Relaxed structures: AlSb/Al0.375Ga0.625Sb on Al0.5625Ga0.4375Sb(001)

Each layer is strained to the substrate's lattice, and an alloy is one quasirandom cell.

Bulk Al0.375Ga0.625Sb, strained in its (001) plane (Al0.375Ga0.625Sb), relaxed in r2SCAN+rVV10:
{"group": "Pm", "cell": {"a": 8.683, "b": 8.683, "c": 12.249, "beta": 90.0}, "sites": [["Al", "1a", 0.5004, 0, 0.5629], ["Al", "1a", 0.9993, 0, 0.0618], ["Al", "1a", 0.9996, 0, 0.5632], ["Al", "1b", 0.9997, 0.5, 0.5634], ["Al", "2c", 0.2505, 0.2506, 0.312], ["Ga", "1a", 0.5007, 0, 0.0617], ["Ga", "1b", 0.5006, 0.5, 0.5632], ["Ga", "1b", 0.5007, 0.5, 0.0618], ["Ga", "1b", 0.9994, 0.5, 0.0619], ["Ga", "2c", 0.2506, 0.2506, 0.8132], ["Ga", "2c", 0.7494, 0.2506, 0.3117], ["Ga", "2c", 0.7494, 0.2506, 0.8132], ["Sb", "1a", 0.25, 0, 0.4375], ["Sb", "1a", 0.2512, 0, 0.9371], ["Sb", "1a", 0.7487, 0, 0.9365], ["Sb", "1a", 0.75, 0, 0.4362], ["Sb", "1b", 0.2501, 0.5, 0.938], ["Sb", "1b", 0.2512, 0.5, 0.4385], ["Sb", "1b", 0.7489, 0.5, 0.4371], ["Sb", "1b", 0.7499, 0.5, 0.9375], ["Sb", "2c", 0.5003, 0.2512, 0.6883], ["Sb", "2c", 0.501, 0.2501, 0.1861], ["Sb", "2c", 0.999, 0.2512, 0.1871], ["Sb", "2c", 0.9997, 0.25, 0.6892]]}

A superlattice of the two layers (33 Al, 15 Ga and 48 Sb atoms), relaxed in r2SCAN:
96
Lattice="8.6833 0 0 0 8.6833 0 0 0 36.9388" pbc="T T T"
Al 0 4.345 0.777
Al 4.342 4.346 0.781
Al 0 8.68 0.776
Al 4.342 8.68 0.777
Sb 2.17 4.346 2.325
Sb 6.514 4.346 2.325
Sb 2.17 8.681 2.323
Sb 6.513 8.681 2.323
Al 2.17 2.171 3.868
Al 6.513 2.171 3.868
Al 2.17 6.513 3.873
Al 6.513 6.513 3.873
Sb 0 2.171 5.416
Sb 4.342 2.171 5.415
Sb 0 6.514 5.419
Sb 4.342 6.513 5.418
Al 0 0.001 6.964
Al 4.342 0.001 6.964
Al 0 4.342 6.964
Al 4.342 4.342 6.963
Sb 2.171 0.001 8.51
Sb 6.512 0.001 8.51
Sb 2.171 4.342 8.51
Sb 6.512 4.342 8.51
Al 2.171 2.171 10.057
Al 6.513 2.171 10.057
Al 2.171 6.513 10.057
Al 6.513 6.513 10.057
Sb 0 2.171 11.604
Sb 4.342 2.171 11.603
Sb 0 6.513 11.605
Sb 4.342 6.514 11.604
Al 4.342 4.342 13.149
Al 0 0.001 13.152
Al 4.342 0.001 13.152
Al 0 4.342 13.152
Sb 2.171 0.002 14.7
Sb 6.512 0.002 14.7
Sb 2.173 4.341 14.697
Sb 6.51 4.341 14.697
Al 2.172 2.174 16.248
Al 6.511 2.174 16.248
Al 2.172 6.51 16.243
Al 6.511 6.51 16.243
Sb 0 2.177 17.792
Sb 4.342 2.171 17.797
Sb 0 6.506 17.782
Sb 4.342 6.513 17.788
Ga 0 4.347 19.322
Ga 4.342 4.348 19.322
Al 0 8.676 19.324
Ga 4.342 8.678 19.324
Sb 2.171 4.347 20.847
Sb 6.512 4.347 20.847
Sb 2.181 8.675 20.858
Sb 6.503 8.675 20.858
Al 2.176 2.173 22.388
Al 6.507 2.173 22.388
Ga 2.177 6.506 22.382
Ga 6.506 6.506 22.382
Sb 0 2.169 23.922
Sb 4.342 2.18 23.934
Sb 0 6.513 23.906
Sb 4.342 6.504 23.919
Al 0 4.345 25.454
Ga 4.342 4.346 25.459
Al 0 8.679 25.46
Al 4.342 8.681 25.463
Sb 2.18 4.344 26.989
Sb 6.503 4.344 26.989
Sb 2.17 8.681 27.002
Sb 6.513 8.681 27.002
Ga 2.176 2.177 28.522
Ga 6.507 2.177 28.522
Ga 2.176 6.506 28.521
Ga 6.507 6.506 28.521
Sb 0 2.18 30.043
Sb 0 6.501 30.035
Sb 4.342 6.512 30.048
Sb 4.342 2.171 30.054
Ga 0 4.346 31.57
Ga 4.342 4.347 31.573
Al 0 8.677 31.571
Ga 4.342 8.678 31.574
Sb 2.171 4.347 33.098
Sb 6.513 4.347 33.098
Sb 2.178 8.675 33.106
Sb 6.505 8.675 33.106
Al 2.174 2.171 34.638
Al 6.509 2.171 34.638
Ga 2.174 6.508 34.633
Ga 6.509 6.508 34.633
Sb 0 2.171 36.177
Sb 4.342 2.174 36.183
Sb 0 6.512 36.162
Sb 4.342 6.51 36.168
